Relaxed structures from a DFT study of interstitial H near the interface of amorphous SiO2 on amorphous InGaZnO4

They can include metastable forms and reference structures, such as a clean host or a free molecule. Learned potentials proposed many of the starting structures, and made any amorphous part.

A periodic cell (Ga20HIn20O150Si35Zn20, charge +1), relaxed in r2SCAN:
246
Lattice="11 0 0 0 11 0 0 0 26.3236" pbc="T T T"
Si 9.314 10.038 0.127
O 7.617 9.899 0.198
O 6.762 1.84 0.323
O 4.67 10.227 0.268
O 9.736 0.5 0.528
O 4.678 3.661 0.528
O 1.564 7.423 0.528
Zn 8.852 2.13 0.64
Zn 0.485 5.718 0.595
Ga 6.314 0.136 0.727
O 2.159 2.495 0.734
In 5.418 5.687 0.849
O 1.991 10.396 0.795
O 9.574 5.937 1
O 6.695 7.345 1.2
O 10.008 8.976 1.172
Ga 0.887 8.708 1.891
Zn 2.987 3.84 2.002
In 8.719 7.476 1.971
In 1.813 0.996 2.18
O 9.027 3.187 2.239
O 1.063 4.71 2.244
Zn 4.455 9.513 2.333
O 6.088 10.859 2.492
O 4.317 5.324 2.614
H 5.883 7.696 2.768
O 2.644 8.475 2.79
Ga 10.67 3.608 2.9
O 10.909 7.444 3.088
O 6.027 2.834 3.182
O 0.705 10.225 3.183
O 3.463 10.954 3.214
O 0.426 2.001 3.363
Zn 7.868 2.42 3.547
O 3.14 2.528 3.473
Zn 3.578 6.942 3.504
O 5.311 8.026 3.506
O 8.18 8.53 3.713
Ga 5.581 4.506 3.775
Zn 7.349 10.258 3.895
In 5 1.194 3.97
O 7.021 5.658 3.97
Zn 0.769 5.899 3.982
Ga 2.275 9.866 4.15
O 8.54 0.763 4.355
O 10.346 4.514 4.536
In 10.659 0.578 4.699
In 10.006 8.217 4.819
O 2.487 6.161 4.884
Zn 6.889 7.425 4.928
Ga 2.589 2.215 5.21
O 5.966 10.726 5.189
O 1.831 0.524 5.398
O 4.799 4.568 5.434
In 8.396 4.937 5.429
O 7.325 3.121 5.596
O 2.936 8.972 5.606
O 10.77 9.805 5.829
O 4.303 1.905 5.942
O 8.672 6.965 5.894
O 0.296 6.973 6.047
Zn 4.927 9.402 6.094
O 1.885 3.6 6.246
Ga 3.194 4.978 6.243
O 10.21 1.829 6.369
Zn 10.896 3.653 6.369
Ga 2.024 7.542 6.429
In 8.043 1.288 6.466
Ga 5.643 3.463 6.722
O 6.166 7.961 6.774
O 9.478 4.769 7.301
O 8.215 10.386 7.268
In 1.988 10.508 7.28
O 3.234 6.436 7.377
Ga 10.066 6.627 7.462
O 6.167 1.776 7.63
O 6.587 4.917 7.609
Ga 4.486 1.004 7.738
Zn 10.067 9.784 7.672
O 4.178 10.185 7.699
Ga 7.518 8.771 7.831
O 4.03 3.927 7.911
O 1.613 8.584 8.023
Zn 5.338 6.574 8.084
O 2.709 1.329 8.191
O 9.222 8.086 8.281
Zn 10.422 1.669 8.435
O 8.53 2.229 8.461
Ga 2.428 3.097 8.515
O 0.328 10.959 8.529
Ga 7.954 4.053 8.608
O 0.427 6.141 8.717
O 0.581 3.28 8.774
Ga 6.796 1.484 9.447
In 2.276 7.04 9.369
O 4.367 7.66 9.456
O 6.847 9.135 9.519
O 5.003 0.756 9.732
Ga 10.765 4.717 9.654
In 4.769 9.633 9.818
O 6.653 3.309 9.918
Zn 4.896 4.203 9.893
O 8.932 4.956 9.91
Zn 0.915 9.754 10.1
O 3.175 3.097 10.286
O 6.186 5.982 10.483
O 3.392 5.643 10.57
O 2.829 10.163 10.771
O 7.651 0.69 10.854
In 8.336 9.615 10.905
O 10.263 10.382 10.887
In 3.148 1.179 11.018
O 1.343 8.053 11.054
Ga 7.875 5.844 11.219
O 0.492 5.016 11.325
Ga 4.737 6.752 11.315
O 9.743 2.55 11.411
Zn 2.328 4.327 11.53
O 8.896 7.325 11.64
In 7.719 2.652 11.844
Ga 10.545 0.942 11.867
O 1.255 1.633 11.961
O 4.752 8.538 12.011
O 5.68 2.514 12.334
In 0.114 6.944 12.341
Zn 10.511 3.887 12.616
O 7.62 4.643 12.602
In 2.68 8.964 12.747
O 7.549 9.497 12.829
O 3.578 1.134 13.09
O 4.532 5.745 13.068
O 9.896 0.091 13.435
O 2.161 6.905 13.373
Si 5.091 1.56 13.546
O 2.411 4.209 13.459
Zn 8.477 7.9 13.548
Ga 5.739 9.218 13.531
O 10.207 5.546 13.648
O 5.907 0.153 13.67
O 10.366 8.422 13.669
O 1.336 10.184 13.746
Zn 7.886 0.211 13.759
In 5.94 4.257 13.891
Si 3.084 5.658 13.896
In 1.871 2.086 13.995
O 8.185 2.114 14.015
O 10.818 2.71 14.126
Si 10.805 9.908 14.146
O 6.61 7.757 14.378
O 4.06 9.223 14.503
O 5.097 2.57 14.778
Si 9.436 2.566 14.979
Si 9.73 5.482 15.195
O 8.622 6.675 15.414
O 9.063 4.05 15.53
O 6.327 5.32 15.542
O 3.391 5.679 15.482
Si 6.967 6.754 15.622
O 10.348 10.031 15.71
O 2.081 2.062 15.971
O 0.009 5.711 16.138
Si 4.027 9.699 16.078
O 9.697 1.558 16.21
O 5.374 10.565 16.291
O 2.725 10.555 16.47
O 7.882 10.762 16.484
Si 9.487 0.016 16.66
O 4.376 3.751 17.032
Si 3.569 5.126 17.003
O 6.602 7.45 17.029
Si 2.453 1.032 17.125
O 4.15 8.46 17.095
Si 6.495 0.177 17.261
O 6.298 1.779 17.376
O 2.072 4.95 17.619
Si 0.56 5.519 17.634
Si 4.954 2.541 17.906
Si 5.212 7.515 17.867
O 3.776 1.434 17.991
O 4.431 6.113 17.964
O 1.255 0.95 18.206
O 9.918 10.768 18.187
O 0.554 6.999 18.297
O 10.579 4.546 18.488
O 6.443 10.545 18.758
Si 10.918 0.715 19.049
O 10.064 2.069 19.298
O 5.692 8.081 19.317
O 5.362 3.125 19.37
O 2.591 8.087 19.636
Si 1.133 7.381 19.741
Si 10.35 3.578 19.76
Si 5.84 9.595 19.914
O 3.14 4.069 20.404
O 4.318 9.962 20.358
O 0.296 0.041 20.459
O 0.146 8.409 20.506
Si 4.72 3.873 20.628
O 1.3 6.033 20.609
O 0.678 3.503 20.671
O 9.137 4.125 20.714
O 5.308 5.37 20.867
Si 3.32 8.812 20.894
Si 1.782 4.578 21.085
Si 0.601 9.732 21.337
O 6.69 9.692 21.284
O 2.164 9.559 21.745
O 4.06 7.65 21.775
O 4.969 2.997 21.966
Si 5.033 6.396 22.084
Si 8.838 3.926 22.287
O 7.552 2.987 22.515
O 6.492 6.953 22.477
O 1.945 4.676 22.687
O 10.802 9.842 22.718
O 6.046 0.792 22.807
Si 6.711 10.318 22.797
Si 6.103 2.389 22.931
O 8.927 8.003 22.875
O 10.169 3.37 23.017
O 8.547 5.359 23.071
O 8.289 10.556 23.128
Si 7.88 6.846 23.247
O 4.401 5.527 23.333
Si 9.428 9.461 23.422
Si 2.95 5.013 23.886
O 6.029 9.389 23.923
O 5.755 2.825 24.456
Si 10.604 3.37 24.581
O 2.401 6.292 24.738
O 0.775 2.279 24.815
O 2.994 3.65 24.783
O 7.619 6.897 24.863
O 9.708 9.424 25.008
O 2.848 9.037 25.105
O 3.034 0.877 25.176
O 10.95 4.862 25.176
Si 2.277 2.333 25.437
O 9.183 3.1 25.354
In 8.75 5.207 25.615
Si 2.768 7.519 25.724
In 6.243 8.37 25.663
Si 3.106 10.425 25.935
Si 5.969 3.143 26.017
O 6.899 4.487 26.225
O 4.331 7.248 26.225

A periodic cell (Ga20HIn20O150Si35Zn20, net moment 1 μB), relaxed in r2SCAN:
246
Lattice="11 0 0 0 11 0 0 0 26.3236" pbc="T T T"
Si 9.331 10.046 0.015
O 9.838 0.547 0.095
O 7.643 9.977 0.137
O 4.767 10.283 0.065
O 6.684 1.892 0.361
O 1.56 7.488 0.514
O 4.637 3.773 0.561
Zn 0.464 5.795 0.57
Ga 6.3 0.157 0.726
Zn 8.873 2.059 0.658
O 2.184 2.503 0.733
O 2.117 10.424 0.817
In 5.425 5.808 0.94
O 9.567 6.084 0.966
O 6.659 7.488 1.153
O 10.009 9.115 1.181
H 8.499 0.959 1.939
In 8.657 7.618 1.893
Ga 0.955 8.745 1.892
Zn 3.024 3.889 1.972
O 9.063 3.345 2.126
In 1.931 1.011 2.208
O 1.091 4.754 2.184
O 6.079 10.77 2.489
O 4.337 5.401 2.691
Zn 4.65 9.37 2.7
Ga 10.719 3.637 2.849
O 2.749 8.458 2.829
O 10.98 7.502 3.071
O 0.768 10.253 3.144
O 0.397 1.991 3.245
O 6.034 2.834 3.165
O 3.542 10.935 3.328
Zn 7.898 2.428 3.351
O 3.134 2.546 3.447
O 8.186 8.561 3.681
Ga 5.594 4.504 3.797
Zn 3.7 6.991 3.752
O 7.045 5.632 3.907
Zn 0.828 5.933 3.891
Zn 7.427 10.298 3.877
In 5.064 1.203 4.018
Ga 2.28 9.84 4.148
O 8.579 0.844 4.267
O 5.165 8.219 4.264
O 10.399 4.534 4.494
In 10.676 0.627 4.672
In 9.985 8.19 4.787
O 2.441 6.149 4.933
Zn 6.86 7.402 4.88
Ga 2.598 2.227 5.193
O 6.183 10.886 5.284
O 1.774 0.584 5.39
In 8.432 4.928 5.361
O 4.788 4.589 5.452
O 7.289 3.172 5.604
O 2.675 9.021 5.709
O 8.623 6.952 5.843
O 10.599 9.852 5.768
O 4.293 1.897 5.919
Zn 5.053 9.314 5.975
O 0.216 7.009 6.094
O 10.139 1.883 6.313
O 1.893 3.577 6.278
Zn 10.901 3.675 6.342
Ga 3.182 4.998 6.286
In 7.946 1.269 6.373
Ga 1.914 7.538 6.515
Ga 5.663 3.524 6.747
O 6.239 7.944 6.941
In 2.016 10.499 7.25
O 9.467 4.777 7.285
O 3.04 6.404 7.444
Ga 10.014 6.631 7.492
O 8.188 10.518 7.474
O 6.155 1.835 7.627
Zn 10.056 9.838 7.643
O 4.264 10.15 7.574
Ga 4.531 0.969 7.672
O 6.605 4.927 7.682
O 4.026 3.918 7.904
Ga 7.534 8.843 7.884
O 2.766 1.278 8.194
O 1.588 8.629 8.172
Zn 10.386 1.673 8.346
O 9.232 8.13 8.274
Zn 5.681 6.616 8.37
O 0.34 0.008 8.46
O 8.515 2.23 8.455
Ga 2.419 3.049 8.453
Ga 7.98 4.035 8.602
O 0.58 3.265 8.745
O 0.374 6.166 8.768
Ga 6.843 1.465 9.416
In 2.295 6.97 9.398
O 4.365 7.63 9.491
O 6.855 9.083 9.597
O 5.049 0.711 9.694
Ga 10.788 4.688 9.655
In 4.773 9.61 9.743
Zn 4.865 4.119 9.84
O 6.646 3.297 9.931
O 8.954 4.915 9.925
Zn 0.941 9.653 9.975
O 3.152 3.044 10.247
O 6.274 6.088 10.434
O 3.477 5.567 10.579
O 2.851 10.121 10.732
O 10.321 10.328 10.836
O 7.689 0.69 10.859
In 8.376 9.613 10.899
In 3.157 1.129 10.964
O 1.39 8.008 11.085
Ga 7.927 5.844 11.218
O 0.541 4.977 11.321
Ga 4.774 6.731 11.322
O 9.775 2.527 11.405
Zn 2.371 4.27 11.527
O 8.964 7.301 11.656
Ga 10.577 0.9 11.8
In 7.744 2.664 11.81
O 1.277 1.601 11.945
O 4.761 8.501 12.037
O 5.713 2.505 12.347
In 0.143 6.909 12.342
Zn 10.577 3.839 12.607
O 7.614 4.646 12.588
In 2.695 8.937 12.719
O 7.575 9.466 12.819
O 3.604 1.105 13.047
O 4.566 5.718 13.077
O 9.924 0.061 13.382
O 2.185 6.867 13.387
Si 5.108 1.531 13.531
O 2.449 4.167 13.458
Zn 8.511 7.89 13.55
Ga 5.755 9.194 13.523
O 5.928 0.127 13.65
O 10.235 5.502 13.639
Zn 7.908 0.206 13.68
O 10.406 8.397 13.679
O 1.367 10.174 13.746
In 5.955 4.216 13.891
Si 3.111 5.622 13.894
In 1.894 2.02 13.973
O 8.21 2.096 13.993
O 10.851 2.683 14.136
Si 10.83 9.895 14.124
O 6.639 7.752 14.396
O 4.072 9.207 14.501
O 5.095 2.528 14.778
Si 9.454 2.543 14.961
Si 9.749 5.447 15.181
O 8.649 6.646 15.404
O 9.069 4.023 15.516
O 6.35 5.295 15.534
O 3.411 5.645 15.484
Si 6.994 6.727 15.619
O 10.355 10.034 15.684
O 2.098 2.011 15.954
O 0.025 5.66 16.133
Si 4.043 9.681 16.07
O 9.7 1.546 16.206
O 5.37 10.581 16.268
O 2.729 10.509 16.491
O 7.886 10.747 16.473
Si 9.49 0.003 16.641
Si 3.584 5.107 17.008
O 6.642 7.402 17.042
Si 2.46 0.997 17.122
O 4.392 3.733 17.051
O 4.205 8.448 17.089
Si 6.5 0.173 17.237
O 6.309 1.774 17.378
O 2.086 4.928 17.626
Si 0.57 5.487 17.631
Si 4.958 2.515 17.918
Si 5.247 7.493 17.87
O 3.782 1.405 17.987
O 4.443 6.102 17.966
O 1.26 0.934 18.205
O 9.924 10.75 18.167
O 0.556 6.978 18.273
O 10.586 4.527 18.499
O 6.439 10.53 18.725
Si 10.916 0.697 19.037
O 10.066 2.052 19.291
O 5.718 8.07 19.32
O 5.348 3.073 19.397
O 2.59 8.088 19.598
Si 1.144 7.361 19.713
Si 10.336 3.559 19.77
Si 5.846 9.596 19.896
O 4.32 9.951 20.333
O 0.278 0.013 20.447
O 3.108 3.978 20.423
O 0.151 8.377 20.485
O 1.335 6.007 20.564
O 0.645 3.494 20.704
Si 4.691 3.82 20.651
O 9.114 4.093 20.717
O 5.246 5.333 20.855
Si 3.317 8.805 20.864
Si 1.771 4.555 21.093
O 6.707 9.766 21.248
Si 0.594 9.703 21.319
O 4.041 7.637 21.742
O 2.161 9.552 21.714
O 4.951 2.968 21.999
Si 5.005 6.379 22.063
Si 8.815 3.918 22.298
O 6.475 6.919 22.409
O 7.53 2.979 22.521
O 1.924 4.704 22.689
O 10.797 9.791 22.701
O 8.89 7.971 22.789
Si 6.724 10.328 22.787
O 6.058 0.8 22.905
Si 6.09 2.403 22.989
O 10.131 3.363 23.049
O 8.518 5.351 23.058
O 8.305 10.534 23.131
Si 7.84 6.833 23.221
O 4.374 5.542 23.329
Si 9.414 9.395 23.385
O 6.035 9.319 23.822
Si 2.923 5.043 23.896
O 5.752 2.913 24.492
Si 10.565 3.396 24.616
O 2.367 6.331 24.728
O 0.753 2.328 24.835
O 2.974 3.681 24.786
O 7.573 6.909 24.829
O 9.68 9.254 24.968
O 3.011 0.91 25.135
O 2.846 9.075 25.075
O 10.904 4.902 25.176
Si 2.262 2.355 25.438
O 9.155 3.134 25.417
In 6.187 8.444 25.634
In 8.71 5.246 25.652
Si 2.764 7.564 25.707
Si 3.169 10.461 25.901
Si 5.93 3.221 26.07
O 4.314 7.269 26.191
O 6.871 4.552 26.305

A periodic cell (Ga20HIn20O150Si35Zn20, net moment 1 μB), relaxed in r2SCAN:
246
Lattice="11 0 0 0 11 0 0 0 26.3236" pbc="T T T"
Si 9.301 10.033 0.113
O 7.606 9.909 0.177
O 4.66 10.248 0.246
O 6.763 1.845 0.302
O 9.736 0.501 0.477
O 4.666 3.65 0.515
O 1.547 7.439 0.506
Zn 8.849 2.126 0.633
Zn 0.479 5.73 0.588
Ga 6.304 0.145 0.719
O 2.137 2.514 0.724
In 5.394 5.688 0.843
O 1.983 10.423 0.78
O 9.575 5.94 1.003
O 6.688 7.339 1.18
O 9.988 8.979 1.166
Ga 0.862 8.713 1.893
Zn 2.958 3.858 2.008
In 8.706 7.469 1.99
In 1.806 1.011 2.179
O 9.01 3.199 2.216
O 1.049 4.725 2.235
Zn 4.444 9.523 2.323
O 6.079 10.869 2.482
O 4.289 5.328 2.605
H 5.864 7.701 2.75
O 2.617 8.484 2.779
Ga 10.651 3.622 2.888
O 10.89 7.456 3.091
O 6.013 2.852 3.167
O 0.69 10.241 3.17
O 3.454 10.96 3.207
O 0.405 2.014 3.347
Zn 7.854 2.437 3.538
O 3.123 2.534 3.465
Zn 3.557 6.953 3.492
O 5.286 8.037 3.48
O 8.162 8.54 3.722
Ga 5.569 4.523 3.765
Zn 7.337 10.27 3.892
In 4.991 1.208 3.961
O 7.01 5.677 3.958
Zn 0.752 5.911 3.979
Ga 2.257 9.875 4.141
O 8.531 0.776 4.338
O 10.332 4.527 4.527
In 10.645 0.587 4.689
In 9.989 8.231 4.831
O 2.469 6.174 4.88
Zn 6.87 7.437 4.921
Ga 2.577 2.228 5.204
O 5.956 10.746 5.187
O 1.819 0.54 5.386
O 4.787 4.582 5.428
In 8.379 4.951 5.428
O 7.309 3.129 5.589
O 2.917 8.984 5.603
O 10.783 9.816 5.833
O 4.291 1.919 5.939
O 8.656 6.98 5.918
O 0.282 6.982 6.058
Zn 4.915 9.409 6.076
Ga 3.179 4.991 6.231
O 1.874 3.608 6.251
Zn 10.881 3.663 6.349
In 8.024 1.287 6.45
O 10.196 1.839 6.36
Ga 2.008 7.557 6.431
Ga 5.632 3.468 6.712
O 6.144 7.964 6.762
O 9.468 4.771 7.307
O 8.203 10.386 7.257
In 1.97 10.518 7.264
O 3.219 6.445 7.373
Ga 10.049 6.636 7.471
O 6.157 1.777 7.627
O 6.576 4.917 7.611
Ga 4.478 1.006 7.727
Zn 10.053 9.797 7.667
O 4.167 10.188 7.689
Ga 7.509 8.763 7.81
O 4.024 3.938 7.912
O 1.611 8.596 8.042
Zn 5.319 6.577 8.052
O 2.705 1.33 8.199
O 9.214 8.099 8.303
Zn 10.415 1.678 8.417
O 8.518 2.222 8.458
Ga 2.422 3.103 8.507
O 0.319 10.969 8.526
Ga 7.95 4.05 8.597
O 0.412 6.15 8.73
O 0.577 3.278 8.78
Ga 6.799 1.475 9.437
In 2.273 7.029 9.367
O 4.366 7.648 9.456
O 6.834 9.129 9.501
O 5.004 0.751 9.73
Ga 10.759 4.713 9.65
In 4.759 9.628 9.791
O 6.65 3.3 9.918
Zn 4.896 4.207 9.87
O 8.925 4.934 9.92
Zn 0.92 9.732 10.062
O 3.176 3.094 10.283
O 6.184 5.966 10.503
O 3.385 5.641 10.577
O 2.827 10.153 10.765
O 7.656 0.683 10.855
In 8.341 9.595 10.86
O 10.272 10.351 10.885
In 3.15 1.17 10.996
O 1.343 8.046 11.06
Ga 7.874 5.832 11.221
O 0.489 5.005 11.325
Ga 4.732 6.749 11.304
O 9.749 2.534 11.411
Zn 2.326 4.316 11.525
O 8.905 7.307 11.638
Ga 10.55 0.92 11.841
In 7.722 2.661 11.819
O 1.256 1.616 11.957
O 4.743 8.526 12.014
O 5.689 2.51 12.342
In 0.107 6.932 12.331
Zn 10.519 3.869 12.611
O 7.625 4.636 12.613
In 2.671 8.954 12.727
O 7.539 9.482 12.787
O 3.582 1.126 13.079
O 4.526 5.737 13.075
O 9.903 0.082 13.424
O 2.152 6.895 13.379
Si 5.092 1.55 13.544
O 2.407 4.197 13.459
Zn 8.474 7.904 13.528
Ga 5.736 9.212 13.515
O 10.206 5.529 13.645
O 5.909 0.143 13.667
Zn 7.889 0.212 13.662
O 10.362 8.41 13.671
O 1.338 10.169 13.756
In 5.933 4.245 13.878
Si 3.077 5.649 13.893
In 1.872 2.068 13.981
O 8.186 2.101 14.002
O 10.821 2.7 14.132
Si 10.803 9.897 14.14
O 6.625 7.767 14.384
O 4.06 9.217 14.499
O 5.092 2.557 14.78
Si 9.432 2.549 14.969
Si 9.725 5.463 15.187
O 8.623 6.657 15.419
O 9.057 4.032 15.527
O 6.316 5.319 15.529
O 3.377 5.674 15.483
Si 6.97 6.746 15.615
O 10.34 10.02 15.704
O 2.083 2.045 15.96
O 0.007 5.69 16.129
Si 4.027 9.69 16.07
O 9.687 1.544 16.207
O 5.367 10.564 16.293
O 2.724 10.539 16.475
O 7.878 10.741 16.509
Si 9.481 0.002 16.655
O 4.371 3.745 17.028
Si 3.563 5.121 16.999
O 6.606 7.432 17.029
Si 2.455 1.022 17.117
O 4.154 8.449 17.087
Si 6.49 0.172 17.26
O 6.299 1.776 17.373
O 2.069 4.944 17.624
Si 0.555 5.508 17.624
Si 4.952 2.536 17.897
Si 5.213 7.504 17.86
O 3.777 1.427 17.985
O 4.427 6.105 17.963
O 1.261 0.948 18.204
O 9.929 10.752 18.179
O 0.54 6.992 18.284
O 10.573 4.536 18.479
O 6.425 10.549 18.761
Si 10.921 0.705 19.039
O 10.063 2.057 19.287
O 5.687 8.075 19.311
O 5.357 3.121 19.362
O 2.577 8.083 19.621
Si 10.345 3.566 19.75
Si 1.12 7.376 19.726
Si 5.829 9.589 19.91
O 3.134 4.069 20.391
O 4.306 9.953 20.352
O 0.298 0.034 20.452
O 0.134 8.403 20.493
Si 4.712 3.868 20.62
O 1.286 6.027 20.591
O 0.673 3.496 20.66
O 9.126 4.106 20.695
O 5.306 5.362 20.86
Si 3.309 8.801 20.883
Si 1.775 4.575 21.073
Si 0.591 9.722 21.33
O 6.683 9.686 21.275
O 2.153 9.544 21.738
O 4.047 7.636 21.757
O 4.955 2.986 21.953
Si 5.027 6.39 22.076
Si 8.824 3.923 22.272
O 7.538 2.983 22.497
O 6.48 6.955 22.465
O 1.937 4.681 22.672
O 10.792 9.836 22.709
O 6.038 0.787 22.79
O 8.915 8.003 22.845
Si 6.705 10.313 22.789
Si 6.091 2.384 22.922
O 10.155 3.371 23.003
O 8.534 5.362 23.027
O 8.284 10.555 23.113
Si 7.873 6.843 23.23
O 4.391 5.524 23.321
Si 9.416 9.453 23.412
Si 2.933 5.031 23.878
O 6.026 9.381 23.908
O 5.739 2.818 24.442
Si 10.592 3.384 24.57
O 2.382 6.327 24.697
O 0.767 2.296 24.795
O 2.976 3.676 24.78
O 7.624 6.896 24.843
O 9.691 9.402 24.995
O 2.835 9.06 25.09
O 3.024 0.901 25.159
O 10.938 4.877 25.156
O 9.175 3.109 25.345
Si 2.264 2.352 25.432
In 8.738 5.213 25.632
Si 2.752 7.54 25.706
In 6.236 8.368 25.66
Si 3.096 10.448 25.924
Si 5.957 3.144 26.005
O 6.877 4.495 26.193
O 4.311 7.253 26.202

A periodic cell (Ga20HIn20O150Si35Zn20, net moment 1 μB), relaxed in r2SCAN:
246
Lattice="11 0 0 0 11 0 0 0 26.3236" pbc="T T T"
O 4.804 10.281 0.033
Si 9.328 10.034 0.118
O 7.63 9.88 0.203
O 6.802 1.843 0.365
O 9.737 0.507 0.483
O 4.68 3.609 0.523
O 1.603 7.463 0.528
Zn 0.517 5.741 0.557
Zn 8.886 2.141 0.653
O 2.151 2.542 0.74
Ga 6.329 0.134 0.752
In 5.326 5.647 0.82
O 2.15 10.443 0.822
O 9.604 5.969 0.942
O 10.077 8.997 1.145
O 6.716 7.332 1.266
Ga 0.959 8.737 1.912
In 8.901 7.481 2.039
Zn 2.921 3.901 2.061
H 6.321 7.709 2.076
In 1.887 1.024 2.207
O 9.022 3.248 2.211
O 1.044 4.755 2.229
O 6.051 10.771 2.499
O 4.293 5.374 2.63
Zn 4.548 9.433 2.728
Ga 10.666 3.631 2.893
O 2.671 8.474 2.862
O 10.92 7.482 3.114
O 0.723 10.266 3.14
O 6.004 2.848 3.153
O 0.422 2.022 3.322
O 3.486 10.961 3.346
O 3.123 2.547 3.47
Zn 7.857 2.482 3.521
Zn 3.656 6.981 3.707
O 8.172 8.536 3.683
Ga 5.566 4.52 3.776
O 7.023 5.64 3.941
Zn 7.385 10.272 3.904
In 5.037 1.222 4.021
Zn 0.77 5.916 3.983
O 5.166 8.181 4.151
Ga 2.215 9.886 4.199
O 8.546 0.807 4.27
O 10.348 4.535 4.532
In 10.636 0.622 4.678
O 2.435 6.144 4.928
Zn 6.83 7.398 4.926
In 9.953 8.217 4.87
Ga 2.568 2.224 5.207
O 6.103 10.85 5.275
O 1.763 0.569 5.409
O 4.772 4.585 5.44
In 8.383 4.941 5.428
O 7.287 3.133 5.578
O 2.723 9.012 5.708
O 10.696 9.845 5.808
O 4.275 1.91 5.935
O 8.603 6.969 5.904
Zn 4.986 9.297 5.958
O 0.216 6.989 6.104
O 10.125 1.863 6.334
O 1.874 3.579 6.294
Ga 3.173 4.996 6.287
In 7.944 1.248 6.398
Zn 10.876 3.66 6.364
Ga 1.919 7.543 6.518
Ga 5.629 3.494 6.733
O 6.193 7.931 6.915
O 9.457 4.769 7.314
In 1.997 10.493 7.274
O 3.05 6.406 7.443
O 8.204 10.447 7.382
Ga 10.019 6.621 7.525
O 6.146 1.813 7.63
O 6.608 4.905 7.64
O 4.24 10.142 7.599
Ga 4.513 0.959 7.679
Zn 10.062 9.816 7.673
O 4.018 3.918 7.908
Ga 7.52 8.806 7.863
O 2.748 1.28 8.198
O 1.567 8.614 8.165
Zn 5.632 6.59 8.342
O 9.222 8.115 8.31
Zn 10.373 1.662 8.375
O 8.495 2.21 8.468
Ga 2.403 3.051 8.455
O 0.329 10.998 8.499
Ga 7.962 4.023 8.613
O 0.562 3.253 8.757
O 0.376 6.147 8.784
Ga 6.809 1.467 9.436
In 2.286 6.967 9.404
O 4.355 7.626 9.491
O 6.843 9.106 9.567
O 5.024 0.717 9.707
Ga 10.774 4.672 9.671
In 4.759 9.609 9.746
Zn 4.842 4.117 9.849
O 6.626 3.302 9.932
O 8.94 4.901 9.939
Zn 0.927 9.658 10.004
O 3.132 3.044 10.251
O 6.267 6.089 10.425
O 3.468 5.565 10.585
O 2.837 10.119 10.742
O 7.671 0.692 10.868
In 8.358 9.61 10.888
O 10.303 10.324 10.866
In 3.139 1.129 10.97
O 1.377 8.007 11.088
Ga 7.915 5.846 11.22
O 0.529 4.977 11.333
Ga 4.77 6.733 11.316
O 9.766 2.523 11.417
Zn 2.357 4.271 11.532
O 8.954 7.303 11.658
Ga 10.565 0.897 11.822
In 7.737 2.668 11.818
O 1.265 1.6 11.96
O 4.755 8.503 12.034
O 5.704 2.508 12.349
In 0.129 6.913 12.348
Zn 10.568 3.84 12.616
O 7.601 4.649 12.592
In 2.686 8.937 12.721
O 7.565 9.473 12.814
O 3.595 1.107 13.053
O 4.558 5.723 13.077
O 9.918 0.066 13.413
O 2.175 6.87 13.389
Si 5.099 1.534 13.533
O 2.444 4.169 13.463
Zn 8.501 7.899 13.546
Ga 5.747 9.199 13.518
O 10.223 5.505 13.644
O 5.923 0.131 13.654
Zn 7.903 0.21 13.684
O 10.395 8.399 13.697
O 1.361 10.17 13.757
In 5.942 4.219 13.89
Si 3.103 5.627 13.891
In 1.89 2.026 13.982
O 8.205 2.104 14.003
O 10.847 2.691 14.147
Si 10.826 9.895 14.144
O 6.629 7.752 14.387
O 4.063 9.215 14.499
O 5.087 2.529 14.78
Si 9.45 2.553 14.97
Si 9.742 5.458 15.185
O 8.638 6.653 15.408
O 9.07 4.032 15.531
O 6.342 5.296 15.533
O 3.405 5.651 15.482
Si 6.984 6.729 15.611
O 10.37 10.039 15.711
O 2.096 2.023 15.963
O 0.019 5.69 16.133
Si 4.034 9.689 16.067
O 9.701 1.559 16.217
O 5.366 10.582 16.264
O 2.727 10.521 16.502
O 7.89 10.755 16.458
Si 9.492 0.015 16.649
O 4.387 3.734 17.046
Si 3.577 5.107 17.002
O 6.628 7.408 17.031
Si 2.457 1.009 17.132
O 4.19 8.451 17.082
Si 6.503 0.176 17.221
O 6.307 1.775 17.373
O 2.08 4.927 17.62
Si 0.574 5.514 17.625
Si 4.959 2.521 17.913
Si 5.234 7.492 17.855
O 3.78 1.416 18
O 4.433 6.102 17.962
O 1.254 0.952 18.216
O 9.908 10.784 18.187
O 0.592 7.006 18.266
O 10.581 4.57 18.5
O 6.456 10.524 18.705
Si 10.908 0.73 19.05
O 10.064 2.092 19.309
O 5.71 8.062 19.306
O 5.366 3.096 19.385
O 2.626 8.111 19.603
Si 1.175 7.393 19.706
Si 10.344 3.604 19.773
Si 5.878 9.584 19.874
O 3.133 4.023 20.404
O 4.371 9.965 20.355
O 0.272 0.049 20.464
O 0.181 8.413 20.471
Si 4.715 3.857 20.632
O 1.353 6.045 20.57
O 0.668 3.529 20.687
O 9.137 4.169 20.729
O 5.278 5.367 20.846
Si 3.35 8.828 20.871
Si 1.794 4.588 21.079
O 6.784 9.712 21.199
Si 0.619 9.733 21.317
O 2.191 9.589 21.703
O 4.064 7.657 21.759
O 4.972 3.014 21.989
Si 5.033 6.398 22.064
Si 8.841 3.968 22.305
O 6.503 6.934 22.431
O 7.554 3.031 22.514
O 6.098 0.807 22.727
O 1.955 4.719 22.677
O 10.842 9.792 22.712
Si 6.779 10.341 22.708
Si 6.121 2.395 22.93
O 8.912 8.008 22.887
O 10.172 3.401 23.017
O 8.539 5.386 23.129
O 8.351 10.587 23.066
O 4.41 5.548 23.328
Si 7.846 6.877 23.279
Si 9.449 9.463 23.408
O 6.09 9.371 23.778
Si 2.951 5.059 23.884
O 5.789 2.771 24.471
Si 10.62 3.402 24.581
O 2.414 6.356 24.715
O 0.794 2.316 24.802
O 2.994 3.711 24.794
O 7.54 6.944 24.889
O 9.708 9.43 24.991
O 10.971 4.897 25.149
O 2.873 9.088 25.085
O 3.051 0.94 25.157
Si 2.289 2.381 25.449
O 9.203 3.127 25.36
In 8.733 5.222 25.602
In 6.159 8.488 25.595
Si 2.787 7.577 25.711
Si 3.193 10.483 25.905
Si 5.99 3.122 26.032
O 6.876 4.508 26.21
O 4.365 7.288 26.189
